Relaxed crystal structures

Ni4GaGe (Pmc21), relaxed in r2SCAN+rVV10:
{"group": "Pmc2_1", "cell": {"a": 3.762, "b": 7.245, "c": 4.985}, "sites": [["Ni", "2a", 0, 0.0333, 0], ["Ni", "2a", 0, 0.3112, 0.3852], ["Ni", "2b", 0.5, 0.1813, 0.7161], ["Ni", "2b", 0.5, 0.472, 0.1141], ["Ga", "2a", 0, 0.3605, 0.8575], ["Ge", "2b", 0.5, 0.1457, 0.2444]]}

Hf3Ta2Ge3 (P63/mcm), relaxed in r2SCAN+rVV10:
{"group": "P6_3/mcm", "cell": {"a": 7.83, "c": 5.376}, "sites": [["Hf", "6g", 0.255, 0, 0.25], ["Ta", "4d", "1/3", "2/3", 0], ["Ge", "6g", 0.6092, 0, 0.25]]}

Cu6InGe (Pmm2), relaxed in r2SCAN+rVV10:
{"group": "Pmm2", "cell": {"a": 4.213, "b": 5.392, "c": 4.553}, "sites": [["Cu", "1a", 0, 0, 0], ["Cu", "1d", 0.5, 0.5, 0.3694], ["Cu", "2g", 0, 0.2364, 0.4996], ["Cu", "2h", 0.5, 0.2352, 0.829], ["In", "1b", 0, 0.5, 0.9943], ["Ge", "1c", 0.5, 0, 0.3295]]}

Cu6InGe (P-6m2), relaxed in r2SCAN+rVV10:
{"group": "P-6m2", "cell": {"a": 5.327, "c": 4.217}, "sites": [["In", "1a", 0, 0, 0], ["Cu", "3j", 0.5023, 0.4977, 0], ["Ge", "1d", "1/3", "2/3", 0.5], ["Cu", "3k", 0.8244, 0.1756, 0.5]]}
